Relaxed structures: R-3c Ga2O3(0001) on F-43m AlSb(111)B

3 cells of Ga2O3(0001) on 4 of AlSb(111)B, with [1-100] along [10-1]; the film is strained by +1.0% and +1.0% in the plane and −0.6% along its normal. The learned potential PET-MAD placed the film on the substrate, for up to three pairs of terminations. DFT then relaxed up to 6 Å on each side of the interface, with the rest of the substrate held and the rest of the film rigid, and the same atoms of each slab alone.

The strained slab of R-3c Ga2O3(0001) alone (48 Ga and 72 O atoms), relaxed in r2SCAN+rVV10:
120
Lattice="8.7189 0 0 4.3594 7.5508 0 0 0 30.24" pbc="T T F"
O 6.479 0.314 7.336
O 0.837 0.421 7.336
O 3.565 0.515 7.336
Ga 7.987 1.256 7.267
O 2.12 2.831 7.336
O 5.196 2.938 7.336
O 7.925 3.032 7.336
Ga 3.627 3.772 7.267
O 6.479 5.348 7.336
O 3.566 5.549 7.336
O 9.555 5.455 7.336
Ga 7.986 6.29 7.267
Ga 5.08 1.255 8.198
Ga 9.44 3.773 8.198
Ga 5.08 6.289 8.198
Ga 2.174 1.256 8.56
Ga 6.533 3.773 8.56
Ga 10.893 6.289 8.56
O 3.731 2.034 9.549
O 6.428 2.035 9.55
O 9.44 2.215 9.55
O 8.091 4.551 9.55
O 5.08 4.732 9.55
O 12.45 7.067 9.55
O 9.441 7.248 9.55
O 10.788 4.553 9.551
O 6.428 7.069 9.55
Ga 7.986 1.255 10.411
Ga 3.627 3.772 10.411
Ga 7.986 6.29 10.411
Ga 5.08 1.255 10.963
Ga 9.439 3.772 10.963
Ga 5.08 6.289 10.964
O 3.634 0.269 11.789
O 0.589 0.484 11.789
O 6.658 0.496 11.789
O 7.994 2.786 11.789
O 2.298 3.014 11.789
O 4.949 3.001 11.789
O 3.634 5.303 11.789
O 6.658 5.53 11.788
O 9.308 5.518 11.789
Ga 2.174 1.255 12.595
Ga 6.533 3.772 12.595
Ga 10.892 6.289 12.595
Ga 7.987 1.255 13.193
Ga 3.627 3.772 13.193
Ga 7.987 6.289 13.193
O 3.495 2.019 14.006
O 9.57 2.019 14.006
O 6.533 2.245 14.006
O 5.211 4.536 14.006
O 7.855 4.536 14.006
O 10.893 4.762 14.006
O 9.57 7.053 14.006
O 12.214 7.053 14.006
O 6.533 7.279 14.006
Ga 5.079 1.256 14.818
Ga 9.439 3.773 14.818
Ga 5.079 6.29 14.818
Ga 2.173 1.255 15.418
Ga 6.533 3.772 15.418
Ga 10.892 6.289 15.418
O 0.719 0.268 16.229
O 3.757 0.491 16.229
O 6.403 0.492 16.23
O 5.079 2.784 16.229
O 2.044 3.009 16.23
O 8.116 3.008 16.229
O 9.438 5.301 16.229
O 3.757 5.525 16.229
O 6.403 5.526 16.23
Ga 7.986 1.255 17.042
Ga 3.627 3.772 17.042
Ga 7.986 6.289 17.042
Ga 5.081 1.255 17.64
Ga 9.44 3.772 17.64
Ga 5.081 6.289 17.64
O 6.664 2.019 18.453
O 9.308 2.019 18.453
O 3.627 2.245 18.453
O 4.949 4.536 18.453
O 11.024 4.536 18.453
O 7.987 4.762 18.453
O 6.664 7.053 18.453
O 9.308 7.053 18.453
O 12.346 7.279 18.453
Ga 2.173 1.256 19.271
Ga 6.532 3.773 19.271
Ga 10.892 6.29 19.271
Ga 7.985 1.255 19.841
Ga 3.626 3.772 19.841
Ga 7.985 6.289 19.841
O 6.528 0.292 20.688
O 0.829 0.475 20.689
O 3.521 0.48 20.691
O 2.169 2.809 20.688
O 5.189 2.992 20.689
O 7.881 2.997 20.691
O 6.528 5.326 20.688
O 3.521 5.514 20.691
O 9.548 5.509 20.689
Ga 5.079 1.254 21.68
Ga 9.439 3.771 21.68
Ga 5.079 6.288 21.68
Ga 2.173 1.254 22.041
Ga 6.533 3.771 22.041
Ga 10.892 6.288 22.041
O 3.688 1.997 22.908
O 6.419 2.087 22.909
O 9.494 2.195 22.91
O 8.047 4.514 22.908
O 10.778 4.604 22.909
O 5.134 4.712 22.91
O 12.406 7.031 22.908
O 6.419 7.121 22.909
O 9.494 7.229 22.91
Ga 7.988 1.256 23.022
Ga 3.628 3.773 23.022
Ga 7.988 6.29 23.022
